Monoclinic Cs2MgPbSe3S from first principles

This crystal was built from Cs2MgSnTe4 (I-42m; itself a constructed crystal) by replacing Sn by Pb, then replacing Te by Se, then replacing 25% of the Se by S in an ordered pattern.

The geometry is from HSE06 (420 eV cutoff) under symmetry constraints. Values from r2SCAN and the machine-learned potential SevenNet-l3i5 follow a separate relaxation.

Computing times, on virtual CPUs of a shared AMD EPYC server
Method | k-points | One run
HSE06 | 3×3×3 | 2.1 min on 1 CPU
r2SCAN | 5×5×5 | 2.1 min on 1 CPU
DD-RSH-CAM | 3×3×3 | 2.2 min on 1 CPU
SevenNet-l3i5 | n/a | under 1 s on 1 CPU
One run is the wall time to compute the 8-atom cell from scratch, at fixed geometry with those k-points, plus any analysis of its bands, orbitals and charges, which differs between methods. One run of DD-RSH-CAM leaves out the run for its permittivity. Semilocal runs correct the energies, forces and stresses of HSE06 for a coarse k-mesh, and a single run's time leaves them out.

Spin-orbit coupling is left out of the properties listed below, though the crystal holds Pb. The formation energy's elemental references include the S8 molecule.

{"space_group": "Cm (No. 8)", "abc_angstrom": [7.111, 12.149, 7.185], "angles": [90, 119.65, 90], "sites": [["Mg", "2a", 0.0095, 0, 0.0089], ["Pb", "2a", 0.4981, 0, 0.002], ["S", "2a", 0.3999, 0, 0.2939], ["Se", "4b", 0.2502, 0.3409, 0.0038], ["Se", "2a", 0.0942, 0, 0.6893], ["Cs", "4b", 0.249, 0.2504, 0.4991]]}

At 0 K, HSE06 finds no imaginary vibration at the zone centre, though SevenNet-l3i5 finds a vibration that is very soft or unstable.

Property | Method and value
Band gap (eV) | HSE06 gives 2.14, r2SCAN gives 1.47
Formation energy (eV/atom) | HSE06 gives −0.975, r2SCAN gives −1.073, SevenNet-l3i5 gives −0.873
Volume per atom (Å³) | HSE06 gives 33.72, r2SCAN gives 33.33, SevenNet-l3i5 gives 35.72
Harmonic-mean hole mass (m_e) | r2SCAN gives 0.70

The hybrid DD-RSH-CAM in a DFT program disagrees on the band gap, giving 2.82 eV.